Relaxed structures from a DFT study of a Si dangling bond (backed by three Si) near the interface of HfO2/SiO2 on Si(001)

They can include metastable forms and reference structures, such as a clean host or a free molecule. Learned potentials proposed many of the starting structures, and made any amorphous part.

A reaction's end (H6Hf33O131Si122), relaxed in r2SCAN:
292
Lattice="10.8885 0 0 0 10.8885 0 1.0762 -0.3654 37.9438" pbc="T T T"
O 2.798 2.695 0.133
O 8.349 8.123 0.18
Si 3.965 3.809 0.331
Si 9.495 9.273 0.258
Si 1.551 1.685 0.413
Si 2.004 7.029 0.373
Si 4.105 9.371 0.428
Si 7.206 7.009 0.462
Si 7.498 1.764 0.574
Si 9.198 3.507 0.677
Si 0.245 8.125 1.542
Si 2.81 0.022 1.617
Si 8.479 -0.011 1.713
Si 5.636 2.725 1.652
Si 3.001 5.444 1.739
Si 8.29 5.371 1.753
Si 5.637 8.184 1.752
Si 0.117 2.719 1.893
Si 4.252 1.345 2.994
Si 9.764 6.768 2.982
Si 1.521 9.504 3.006
Si 1.557 4.131 3.098
Si 6.902 4.086 3.124
Si 4.34 6.784 3.128
Si 7.04 9.55 3.059
Si 9.766 1.259 3.208
Si 5.621 -0.002 4.391
Si 2.923 2.712 4.397
Si 8.329 2.695 4.426
Si 0.192 5.469 4.44
Si 8.4 8.138 4.375
Si 2.908 8.167 4.39
Si 5.64 5.441 4.529
Si 0.246 10.808 4.504
Si 1.594 1.347 5.799
Si 6.971 1.348 5.779
Si 4.248 4.06 5.809
Si 9.716 4.068 5.775
Si 1.557 6.822 5.781
Si 7.05 6.81 5.806
Si 4.28 9.516 5.773
Si 9.727 9.47 5.805
Si 8.353 -0.02 7.113
Si 5.632 2.711 7.146
Si 11.089 2.708 7.136
Si 2.901 5.451 7.137
Si 5.657 8.165 7.144
Si 2.945 -0.004 7.167
Si 8.384 5.427 7.169
Si 11.089 8.136 7.171
Si 9.707 1.341 8.482
Si 4.308 1.36 8.53
Si 1.552 4.095 8.495
Si 6.993 4.062 8.507
Si 4.286 6.788 8.498
Si 9.737 6.786 8.543
Si 1.564 9.507 8.507
Si 7.021 9.528 8.508
Si 11.05 -0.039 9.835
Si 2.948 2.766 9.842
Si 5.688 0.007 9.875
Si 8.341 2.688 9.86
Si 5.641 5.427 9.869
Si 11.092 5.424 9.893
Si 2.946 8.161 9.864
Si 8.362 8.16 9.883
Si 1.556 1.362 11.081
Si 9.678 4.066 11.205
Si 1.579 6.803 11.227
Si 6.983 6.8 11.23
Si 4.348 9.52 11.206
Si 7.021 1.341 11.296
Si 4.311 4.087 11.281
Si 9.701 9.519 11.275
Si 2.962 0.07 12.413
Si 11.057 2.639 12.441
Si 8.334 5.445 12.585
Si 2.961 5.499 12.614
Si 5.676 8.168 12.639
Si 11.107 8.159 12.589
Si 8.326 -0.054 12.706
Si 5.673 2.713 12.668
Si 1.525 4.025 13.719
Si 1.664 9.594 13.762
Si 4.275 1.296 13.943
Si 9.782 1.31 13.939
Si 9.729 6.8 13.942
Si 7.008 4.106 14.041
Si 4.249 6.906 14.056
Si 6.997 9.468 14.166
Si 2.621 2.505 15.076
Si 10.937 5.169 15.083
Si 0.555 0.174 15.18
Si 8.727 2.955 15.198
Si 3.276 8.76 15.236
Si 5.845 5.756 15.32
Si 5.091 10.386 15.255
Si 8.237 7.833 15.469
O 1.565 1.38 15.628
O 9.844 4.07 15.692
O 7.058 6.75 15.78
H 0.843 5.796 16.162
O 3.055 3.33 16.409
O 8.178 2.178 16.528
O 11.197 10.238 16.582
H 5.366 -0.069 16.656
O 5.094 5.411 16.726
O 2.489 8.642 16.705
O 8.91 8.097 16.954
Si 1.283 9.353 17.552
O 6.478 3.566 17.885
Si 7.856 2.724 18.016
Si 2.59 3.38 17.958
O 10.024 5.911 17.985
O 1.066 3.975 18.081
Si 5.307 4.654 18.127
Si 9.783 7.501 18.196
O 11.224 8.237 18.24
O 9.223 3.471 18.514
O 2.682 1.892 18.561
O 3.824 4.207 18.645
Si 10.5 4.497 18.646
O 1.962 10.256 18.713
O 7.429 1.52 18.98
O 5.94 5.584 19.295
Si 2.07 0.765 19.527
O 9 7.742 19.628
O 0.572 1.296 19.891
O 6.668 10.084 19.985
O 10.727 4.761 20.216
Si 7.533 0.559 20.258
O 9.131 0.276 20.428
Si 6.387 5.204 20.807
O 2.936 0.598 20.877
Si 10.39 1.052 21.051
O 7.832 4.55 21.079
Si 9.201 8.006 21.219
Hf 6 8.816 21.316
O 5.287 4.17 21.44
O 6.383 6.678 21.507
O 10.371 8.971 21.573
O 7.086 1.221 21.653
O 3.256 5.776 21.66
Hf 9.72 4.483 21.823
O 10.031 2.436 21.895
O 4.145 8.251 21.874
O 9.329 6.599 22.079
O 1.549 7.712 22.148
O 7.862 8.586 22.051
O 2.851 3.161 22.168
Si 3.89 4.383 22.191
O 11.038 0.298 22.335
Si 3.014 7.204 22.364
O 5.391 10.299 22.576
Hf 3.152 1.054 22.788
O 11.293 4.832 23.14
Hf 0.692 9.253 23.117
Hf 7.586 6.657 23.327
O 2.583 9.974 23.286
Hf 6.579 0.868 23.538
O 4.907 1.982 23.581
O 1.59 1.831 23.731
O 3.841 4.62 23.849
O 6.471 5.03 23.813
O 8.861 4.886 23.948
Hf 10.435 1.559 23.955
O 8.409 2.004 24.005
O 3.348 7.228 24.04
O 5.881 7.639 24.028
Hf 4.437 9.214 24.121
Hf 1.846 3.846 24.169
Hf 10.432 6.055 24.725
O 11.463 7.851 24.654
O 10.635 10.622 24.732
O 8.731 7.476 24.781
O 6.219 10.167 24.891
O 3.717 0.36 25.049
Hf 7.505 3.629 25.005
Hf 5.041 5.947 24.976
O 11.001 3.093 25.254
O 6.582 1.693 25.546
O 1.381 5.502 25.459
Hf 4.544 2.225 25.717
O 2.717 3.032 25.896
O 5.59 4.035 25.926
Hf 2.156 7.339 26.001
O 3.715 8.794 26.023
O 6.701 6.297 26.315
O 3.761 6.048 26.499
O 8.601 9.794 26.519
O 9.794 6.021 26.6
Hf 6.818 -0.22 26.754
O 1.455 0.798 26.848
Hf 8.3 7.61 26.775
Hf 10.52 10.441 26.787
O 7.998 3.781 26.898
O 1.282 9.144 26.86
Hf 3.021 10.498 26.894
O 9.925 1.475 27.029
Hf 0.94 2.738 27.152
O 4.69 0.914 27.347
O 6.49 8.84 27.546
Hf 6.511 4.94 27.883
O 9.978 7.973 28.009
O 1.942 6.924 28.06
O 7.267 1.156 28.189
O 10.391 3.939 28.193
O 2.241 3.816 28.314
Hf 8.877 2.522 28.366
O 4.906 3.692 28.448
Hf 3.382 5.495 28.481
O 8.03 6.192 28.535
Hf 9.964 5.884 28.74
O 5.227 6.415 28.836
O 2.781 9.738 28.852
O 10.62 10.36 28.873
Hf 0.841 8.541 28.966
Hf 5.599 1.902 29.203
O 0.927 1.894 29.346
O 7.298 3.493 29.395
Hf 5.762 8.355 29.376
O 5.407 10.513 29.651
O 3.728 1.532 29.894
O 11.077 6.973 30.107
Hf 2.361 2.998 30.195
O 9.282 1.917 30.266
O 7.39 8.219 30.337
O 2.918 5.144 30.37
Hf 3.6 10.388 30.511
Hf 10.898 0.521 30.584
O 9.544 4.712 30.72
O 4.409 8.502 30.883
O 0.947 9.401 30.873
O 5.852 2.529 31.24
Hf 7.934 3.273 31.378
O 1.941 0.895 31.602
O 1.061 3.739 31.636
Si 10.588 4.564 31.934
Si 7.722 8.451 31.9
O 7.075 4.963 32.037
O 3.507 3.413 32.063
Hf 11.182 7.917 32.13
O 9.189 7.91 32.181
O 7.459 10.002 32.241
O 9.878 0.127 32.279
O 2.407 7.251 32.254
Hf 2.528 5.222 32.444
Si 4.831 2.628 32.516
O 7.818 1.747 32.618
O 11.246 5.865 32.616
O 6.518 7.635 32.728
O 3.211 9.87 32.689
Si 8.394 0.276 32.911
O 4.252 1.149 32.891
O 4.738 5.984 32.912
Si 2.739 0.505 32.988
O 9.774 3.668 33.05
Si 6.385 5.982 33.046
Hf 4.067 7.992 32.952
O 5.428 3.338 33.861
O 11.254 8.777 33.916
O 1.903 0.791 34.305
O 2.48 5.218 34.405
O 8.178 0.042 34.52
O 7.208 5.872 34.455
Si 10.023 3.449 34.69
O 3.452 7.634 34.816
O 11.56 2.954 35.049
O 8.935 2.381 35.135
O 9.325 7.49 35.154
O 3.489 2.505 35.335
O 9.568 4.879 35.339
Si 10.812 8.175 35.338
Si 1.949 1.958 35.442
Si 5.101 2.802 35.385
Si 8.495 6.138 35.417
Si 2.478 6.465 35.432
Si 7.85 1.242 35.563
O 6.244 1.636 35.552
O 11.855 6.995 35.694
O 10.842 9.228 36.601
O 5.335 3.827 36.65
H 8.601 4.022 36.844
O 1.818 1.258 36.9
H 7.065 4.027 36.88
O 2.873 5.886 36.9
O 7.823 6.188 36.895
O 8.222 0.746 37.046
O 7.845 3.568 37.23
H 5.828 9.585 37.163
H 10.707 3.511 37.252
O 4.112 7.859 37.892

A reaction's end (H6Hf33O131Si122), relaxed in r2SCAN:
292
Lattice="10.8885 0 0 0 10.8885 0 1.0762 -0.3654 37.9438" pbc="T T T"
O 2.808 2.773 0.131
H 0.413 5.226 0.246
O 8.36 8.077 0.192
Si 4.018 3.866 0.27
Si 2.059 7.116 0.348
Si 9.469 9.27 0.256
Si 1.557 1.758 0.385
Si 4.141 9.452 0.431
Si 7.216 6.956 0.473
Si 7.465 1.773 0.578
Si 9.106 3.552 0.672
H 10.839 5.574 0.717
Si 0.27 8.184 1.538
Si 2.814 0.088 1.606
Si 8.464 0.004 1.711
Si 5.64 2.778 1.653
Si 3.034 5.489 1.704
Si 5.649 8.199 1.724
Si 8.278 5.395 1.848
Si 0.082 2.755 1.866
Si 4.25 1.393 2.988
Si 9.792 6.819 3
Si 1.536 9.558 3.002
Si 1.562 4.164 3.058
Si 4.35 6.814 3.118
Si 7.033 9.564 3.052
Si 9.765 1.283 3.195
Si 6.896 4.091 3.176
Si 5.621 0.029 4.379
Si 8.338 2.702 4.445
Si 2.919 2.756 4.386
Si 0.215 5.495 4.433
Si 2.916 8.2 4.378
Si 8.407 8.175 4.381
Si 5.631 5.473 4.544
Si 0.249 10.844 4.501
Si 1.597 1.384 5.793
Si 6.971 1.362 5.787
Si 4.241 4.091 5.816
Si 9.729 4.097 5.77
Si 7.056 6.839 5.808
Si 1.568 6.853 5.777
Si 4.281 9.548 5.766
Si 9.734 9.505 5.808
Si 8.355 0.002 7.122
Si 0.205 2.737 7.137
Si 5.631 2.735 7.143
Si 2.901 5.482 7.144
Si 5.659 8.196 7.141
Si 2.945 0.025 7.161
Si 8.39 5.452 7.166
Si 0.205 8.161 7.167
Si 4.308 1.384 8.529
Si 9.71 1.368 8.483
Si 1.554 4.123 8.499
Si 6.995 4.086 8.503
Si 4.291 6.816 8.499
Si 9.741 6.81 8.542
Si 1.567 9.534 8.504
Si 7.023 9.55 8.512
Si 11.052 -0.016 9.835
Si 2.949 2.79 9.843
Si 5.688 0.03 9.876
Si 8.342 2.712 9.861
Si 11.092 5.448 9.895
Si 5.645 5.45 9.868
Si 2.947 8.187 9.865
Si 8.364 8.18 9.885
Si 1.558 1.385 11.082
Si 9.678 4.088 11.207
Si 1.581 6.826 11.227
Si 6.986 6.82 11.232
Si 4.349 9.541 11.208
Si 7.022 1.363 11.296
Si 4.313 4.109 11.281
Si 9.702 9.541 11.275
Si 2.962 0.091 12.414
Si 11.057 2.659 12.443
Si 2.961 5.519 12.615
Si 8.335 5.465 12.588
Si 5.677 8.187 12.642
Si 11.106 8.179 12.59
Si 8.325 -0.035 12.707
Si 5.672 2.733 12.669
Si 1.525 4.044 13.721
Si 1.665 9.612 13.76
Si 4.275 1.315 13.945
Si 9.783 1.327 13.939
Si 9.73 6.819 13.945
Si 7.009 4.124 14.042
Si 4.25 6.923 14.058
Si 6.998 9.486 14.169
Si 2.619 2.522 15.079
Si 10.936 5.186 15.086
Si 0.554 0.188 15.18
Si 8.726 2.97 15.2
Si 3.275 8.776 15.235
Si 5.845 5.769 15.324
Si 5.09 10.404 15.256
Si 8.237 7.85 15.473
O 1.563 1.396 15.626
O 9.842 4.086 15.691
O 7.055 6.768 15.779
H 0.841 5.813 16.166
O 3.052 3.342 16.414
O 8.174 2.189 16.526
O 11.194 10.249 16.579
H 5.364 -0.051 16.657
O 5.1 5.416 16.73
O 2.484 8.651 16.7
O 8.908 8.106 16.959
Si 1.28 9.363 17.551
O 6.467 3.557 17.892
Si 7.851 2.724 18.019
Si 2.585 3.389 17.963
O 10.023 5.918 17.989
O 1.06 3.982 18.081
Si 5.305 4.656 18.133
Si 9.781 7.509 18.202
O 11.221 8.247 18.238
O 9.216 3.479 18.511
O 2.678 1.902 18.567
O 3.819 4.218 18.647
Si 10.494 4.503 18.651
O 1.964 10.264 18.706
O 7.436 1.512 18.978
O 5.944 5.582 19.298
Si 2.07 0.77 19.53
O 8.997 7.746 19.631
O 0.569 1.293 19.893
O 6.667 10.078 19.986
O 10.723 4.76 20.22
Si 7.532 0.552 20.26
O 9.131 0.269 20.433
Si 6.388 5.197 20.811
O 2.937 0.594 20.877
Si 10.39 1.045 21.056
O 7.832 4.539 21.08
Si 9.197 8.001 21.226
Hf 5.999 8.81 21.319
O 5.285 4.163 21.439
O 6.386 6.671 21.511
O 10.37 8.962 21.58
O 7.082 1.216 21.654
O 3.254 5.766 21.663
Hf 9.719 4.475 21.831
O 10.031 2.429 21.899
O 4.146 8.239 21.878
O 9.323 6.591 22.079
O 7.86 8.583 22.057
O 2.852 3.151 22.17
Si 3.889 4.374 22.194
O 1.549 7.703 22.151
O 11.041 0.289 22.336
Si 3.013 7.193 22.369
O 5.388 10.29 22.578
Hf 3.152 1.042 22.792
O 11.295 4.823 23.144
Hf 0.692 9.242 23.123
Hf 7.585 6.648 23.334
O 2.583 9.963 23.287
Hf 6.58 0.857 23.541
O 4.906 1.97 23.586
O 1.591 1.819 23.733
O 6.471 5.018 23.814
O 3.84 4.61 23.851
O 8.862 4.875 23.949
Hf 10.436 1.547 23.959
O 8.41 1.992 24.006
O 3.348 7.217 24.045
O 5.881 7.627 24.036
Hf 4.437 9.203 24.127
Hf 1.847 3.835 24.173
Hf 10.433 6.041 24.732
O 11.465 7.836 24.659
O 10.634 10.608 24.731
O 8.736 7.464 24.784
O 6.221 10.154 24.892
Hf 7.506 3.616 25.009
Hf 5.041 5.932 24.981
O 3.718 0.344 25.052
O 11.001 3.082 25.256
O 6.584 1.678 25.548
O 1.382 5.487 25.466
Hf 4.545 2.208 25.723
O 2.719 3.017 25.898
O 5.591 4.019 25.923
Hf 2.158 7.323 26.01
O 3.717 8.78 26.029
O 6.706 6.275 26.313
O 3.763 6.03 26.507
O 8.603 9.78 26.521
O 9.791 6.001 26.605
Hf 6.818 -0.237 26.757
O 1.455 0.782 26.838
Hf 8.301 7.594 26.778
Hf 10.522 10.428 26.788
O 8 3.762 26.901
O 1.28 9.125 26.865
Hf 3.018 10.481 26.899
O 9.926 1.461 27.03
Hf 0.94 2.721 27.155
O 4.693 0.892 27.348
O 6.498 8.813 27.541
Hf 6.513 4.918 27.883
O 9.973 7.951 28.017
O 1.949 6.911 28.072
O 7.271 1.141 28.188
O 10.394 3.919 28.196
O 2.243 3.797 28.317
Hf 8.881 2.502 28.379
O 4.909 3.667 28.438
Hf 3.38 5.477 28.493
O 8.02 6.182 28.54
Hf 9.952 5.857 28.748
O 5.231 6.385 28.84
O 2.759 9.736 28.861
O 10.619 10.342 28.87
Hf 0.83 8.518 28.975
Hf 5.606 1.893 29.198
O 0.929 1.866 29.339
O 7.302 3.475 29.401
Hf 5.784 8.322 29.373
O 5.424 10.479 29.642
O 3.738 1.51 29.892
O 11.065 6.938 30.109
Hf 2.359 2.967 30.195
O 9.282 1.885 30.272
O 2.924 5.106 30.382
O 7.401 8.212 30.355
Hf 3.624 10.368 30.499
Hf 10.9 0.492 30.586
O 9.53 4.677 30.714
O 4.4 8.457 30.848
O 0.899 9.36 30.886
O 5.843 2.526 31.228
Hf 7.932 3.242 31.402
O 1.943 0.862 31.603
O 1.046 3.692 31.624
Si 10.562 4.495 31.936
Si 7.709 8.398 31.929
O 3.483 3.37 32.083
O 7.078 4.927 32.089
Hf 11.156 7.857 32.131
O 2.384 7.202 32.227
O 9.163 7.828 32.214
O 9.871 0.088 32.272
O 7.455 9.939 32.316
Si 4.827 2.601 32.506
Hf 2.493 5.176 32.455
O 7.778 1.687 32.608
O 11.225 5.8 32.611
O 3.227 9.831 32.647
O 6.48 7.585 32.721
Si 8.398 0.24 32.916
O 4.271 1.109 32.868
O 4.71 5.936 32.936
Hf 4.055 7.944 32.906
Si 2.76 0.46 32.976
O 9.732 3.56 33.009
Si 6.358 5.938 33.085
O 5.44 3.317 33.838
O 11.21 8.695 33.932
O 1.972 0.703 34.327
O 2.433 5.237 34.421
O 8.258 0.068 34.542
O 7.14 5.88 34.516
Si 9.983 3.429 34.698
O 3.392 7.679 34.771
O 11.537 2.844 34.859
O 9.629 4.963 35.101
O 8.755 2.529 35.204
O 3.477 2.537 35.303
O 9.244 7.492 35.251
Si 1.946 1.944 35.386
Si 5.103 2.794 35.361
Si 8.479 6.073 35.427
Si 2.455 6.506 35.417
Si 10.752 8.139 35.366
Si 7.803 1.255 35.54
O 6.185 1.566 35.515
O 11.817 6.975 35.765
O 5.426 3.799 36.609
O 10.803 9.229 36.604
O 1.819 1.314 36.88
O 2.958 5.972 36.868
O 8.158 0.806 37.044
H 10.865 4.533 36.951
O 7.928 5.944 36.957
O 10.561 3.626 37.057
H 5.886 9.683 37.188
O 4.145 7.957 37.865

A reaction's end (H6Hf33O131Si122), relaxed in r2SCAN:
292
Lattice="10.8885 0 0 0 10.8885 0 1.0762 -0.3654 37.9438" pbc="T T T"
O 2.915 2.587 0.134
O 8.326 8.058 0.204
Si 4.04 3.765 0.274
Si 9.438 9.246 0.265
Si 1.6 1.636 0.36
Si 2.018 7.051 0.375
Si 4.114 9.382 0.441
Si 7.184 6.938 0.488
Si 7.461 1.73 0.581
Si 9.086 3.512 0.662
Si 0.231 8.122 1.534
Si 2.807 0.009 1.639
Si 5.651 2.726 1.679
Si 3.011 5.402 1.679
Si 5.625 8.158 1.747
Si 8.455 10.858 1.727
Si 0.099 2.707 1.785
Si 8.265 5.356 1.821
Si 4.243 1.336 2.997
Si 1.53 4.112 3.037
Si 9.77 6.762 2.993
Si 1.514 9.487 3.011
Si 4.317 6.753 3.108
Si 7.014 9.53 3.064
Si 9.773 1.269 3.171
Si 6.897 4.061 3.178
Si 5.609 -0.011 4.396
Si 2.897 2.71 4.373
Si 8.339 2.669 4.44
Si 0.198 5.447 4.427
Si 2.896 8.14 4.385
Si 8.39 8.13 4.376
Si 5.612 5.431 4.539
Si 0.233 10.807 4.488
Si 1.582 1.341 5.788
Si 6.966 1.329 5.785
Si 4.219 4.048 5.807
Si 9.717 4.059 5.774
Si 1.548 6.803 5.78
Si 7.035 6.801 5.804
Si 4.264 9.501 5.767
Si 9.716 9.47 5.798
Si 8.343 -0.034 7.121
Si 5.617 2.7 7.136
Si 11.083 2.698 7.137
Si 2.887 5.44 7.144
Si 5.645 8.158 7.143
Si 2.931 -0.014 7.158
Si 8.373 5.417 7.163
Si 11.077 8.128 7.16
Si 4.295 1.35 8.524
Si 9.697 1.333 8.483
Si 1.54 4.085 8.502
Si 6.978 4.054 8.5
Si 4.274 6.78 8.499
Si 9.724 6.78 8.538
Si 1.55 9.499 8.501
Si 7.007 9.518 8.512
Si 11.039 -0.047 9.835
Si 2.938 2.757 9.843
Si 5.674 0 9.875
Si 8.327 2.682 9.858
Si 5.631 5.42 9.868
Si 11.077 5.419 9.892
Si 2.933 8.156 9.862
Si 8.35 8.151 9.885
Si 1.544 1.355 11.082
Si 9.661 4.062 11.204
Si 1.566 6.799 11.225
Si 6.97 6.792 11.232
Si 4.333 9.515 11.207
Si 7.007 1.337 11.296
Si 4.299 4.081 11.281
Si 9.688 9.514 11.276
Si 2.949 0.066 12.417
Si 11.042 2.635 12.44
Si 8.32 5.441 12.589
Si 2.949 5.496 12.613
Si 5.661 8.164 12.64
Si 11.094 8.155 12.59
Si 8.313 -0.058 12.706
Si 5.661 2.709 12.671
Si 1.51 4.024 13.717
Si 1.649 9.591 13.765
Si 4.261 1.296 13.947
Si 9.766 1.309 13.94
Si 9.716 6.799 13.944
Si 6.993 4.104 14.046
Si 4.233 6.905 14.059
Si 6.983 9.465 14.165
Si 2.606 2.509 15.079
Si 10.924 5.168 15.083
Si 0.541 0.174 15.181
Si 8.712 2.955 15.203
Si 3.261 8.761 15.242
Si 5.83 5.757 15.325
Si 5.078 10.385 15.256
Si 8.225 7.835 15.472
O 1.551 1.381 15.625
O 9.831 4.07 15.689
O 7.047 6.75 15.778
H 0.831 5.796 16.162
O 3.033 3.338 16.411
O 8.165 2.182 16.535
O 11.182 10.243 16.584
H 5.357 -0.072 16.656
O 5.079 5.42 16.731
O 2.477 8.652 16.711
O 8.895 8.104 16.956
Si 1.269 9.363 17.559
O 6.467 3.579 17.883
Si 7.842 2.735 18.022
Si 2.572 3.39 17.963
O 10.007 5.922 17.989
O 1.05 3.989 18.088
Si 5.294 4.664 18.134
Si 9.768 7.512 18.203
O 11.21 8.245 18.242
O 9.209 3.482 18.516
O 2.661 1.902 18.562
O 3.81 4.213 18.646
Si 10.484 4.51 18.656
O 1.942 10.269 18.718
O 7.41 1.533 18.985
O 5.925 5.593 19.301
Si 2.049 0.779 19.535
O 8.987 7.761 19.633
O 11.439 1.31 19.895
O 6.646 10.103 19.998
O 10.709 4.777 20.224
Si 7.513 0.576 20.269
O 9.111 0.296 20.44
Si 6.371 5.225 20.817
O 2.915 0.618 20.884
Si 10.372 1.073 21.061
O 7.816 4.57 21.087
Si 9.186 8.029 21.226
Hf 5.979 8.84 21.336
O 5.27 4.194 21.452
O 6.368 6.702 21.511
O 10.358 8.993 21.579
O 7.065 1.246 21.66
O 3.239 5.8 21.675
Hf 9.703 4.506 21.837
O 10.015 2.459 21.902
O 4.122 8.275 21.875
O 9.312 6.622 22.084
O 7.848 8.61 22.058
O 2.835 3.185 22.177
Si 3.873 4.407 22.205
O 1.529 7.732 22.167
O 11.022 0.321 22.344
Si 2.997 7.228 22.379
O 5.365 10.328 22.588
Hf 3.135 1.076 22.797
Hf 0.674 9.277 23.13
O 11.277 4.858 23.151
Hf 7.571 6.686 23.337
O 2.565 9.998 23.298
Hf 6.562 0.896 23.546
O 4.887 2.008 23.589
O 1.575 1.854 23.741
O 6.455 5.061 23.825
O 3.824 4.645 23.862
Hf 10.419 1.584 23.965
O 8.394 2.03 24.011
O 8.846 4.913 23.956
O 5.864 7.67 24.03
O 3.334 7.257 24.055
Hf 4.419 9.246 24.142
Hf 1.828 3.872 24.181
Hf 10.416 6.082 24.737
O 11.446 7.879 24.672
O 10.619 10.647 24.739
O 8.715 7.504 24.789
O 6.21 10.195 24.898
Hf 7.488 3.657 25.016
Hf 5.025 5.976 24.988
O 3.705 0.382 25.062
O 10.985 3.118 25.263
O 1.365 5.529 25.471
O 6.566 1.723 25.551
Hf 4.525 2.253 25.722
O 2.7 3.059 25.908
O 5.573 4.063 25.933
Hf 2.142 7.365 26.02
O 3.703 8.821 26.044
O 6.679 6.336 26.327
O 3.745 6.069 26.515
O 8.591 9.818 26.529
O 9.774 6.051 26.61
Hf 6.813 -0.185 26.759
O 1.442 0.824 26.849
Hf 8.288 7.639 26.788
Hf 10.511 10.471 26.794
O 7.98 3.816 26.907
O 1.274 9.171 26.88
Hf 3.008 10.526 26.919
O 9.907 1.502 27.038
Hf 0.926 2.765 27.167
O 4.677 0.95 27.355
O 6.471 8.885 27.563
Hf 6.497 4.978 27.896
O 9.965 7.998 28.024
O 1.936 6.956 28.08
O 7.253 1.191 28.194
O 10.375 3.97 28.196
O 2.223 3.847 28.329
Hf 8.863 2.554 28.381
O 4.889 3.743 28.458
Hf 3.372 5.52 28.502
O 8.011 6.232 28.545
Hf 9.942 5.908 28.755
O 5.205 6.461 28.855
O 2.762 9.795 28.888
O 10.61 10.385 28.873
Hf 0.826 8.566 28.984
Hf 5.582 1.941 29.201
O 0.901 1.926 29.336
O 7.285 3.528 29.401
Hf 5.731 8.406 29.386
O 5.392 10.567 29.68
O 3.704 1.584 29.884
O 11.056 6.99 30.119
Hf 2.325 3.023 30.21
O 9.266 1.942 30.275
O 2.884 5.164 30.392
O 7.345 8.251 30.361
Hf 10.883 0.541 30.581
Hf 3.586 10.459 30.55
O 9.515 4.736 30.714
O 4.379 8.555 30.903
O 0.895 9.412 30.889
O 5.832 2.564 31.224
Hf 7.905 3.291 31.4
O 1.914 0.922 31.593
O 1.02 3.744 31.663
Si 10.539 4.565 31.944
Si 7.674 8.439 31.931
O 3.484 3.435 32.096
O 7.032 4.978 32.069
Hf 11.127 7.921 32.136
O 9.85 0.103 32.245
O 9.135 7.876 32.195
O 2.363 7.265 32.258
O 7.421 9.982 32.314
Si 4.816 2.633 32.503
Hf 2.488 5.237 32.458
O 7.781 1.725 32.604
O 11.199 5.865 32.628
O 6.46 7.63 32.747
O 3.136 9.898 32.718
O 4.239 1.133 32.796
Si 8.386 0.27 32.901
Hf 4.024 8.03 32.929
Si 2.697 0.555 33.013
O 9.665 3.648 33.009
O 4.677 5.997 32.955
Si 6.329 5.979 33.088
O 5.477 3.303 33.837
O 11.146 8.747 33.941
O 1.897 0.94 34.308
O 2.403 5.289 34.433
O 8.291 0.081 34.528
O 7.131 5.877 34.508
Si 9.877 3.438 34.672
O 3.387 7.738 34.811
O 11.336 2.804 35.004
O 8.637 2.576 35.215
O 9.591 4.928 35.243
O 3.545 2.477 35.273
O 9.216 7.479 35.254
Si 5.134 2.749 35.353
Si 2.42 6.58 35.403
Si 10.699 8.176 35.37
Si 7.79 1.231 35.542
O 6.173 1.493 35.507
Si 1.938 2.088 35.539
Si 8.44 6.07 35.461
O 11.8 7.046 35.766
O 5.449 3.743 36.623
H 2.506 4.386 36.636
O 10.731 9.246 36.621
O 1.945 3.577 36.757
O 1.92 1.072 36.852
H 11.926 3.893 36.914
O 2.893 5.955 36.853
O 8.165 0.78 37.04
O 7.838 5.975 36.971
H 10.414 3.583 37.208
H 5.843 9.606 37.185
O 4.113 7.881 37.891
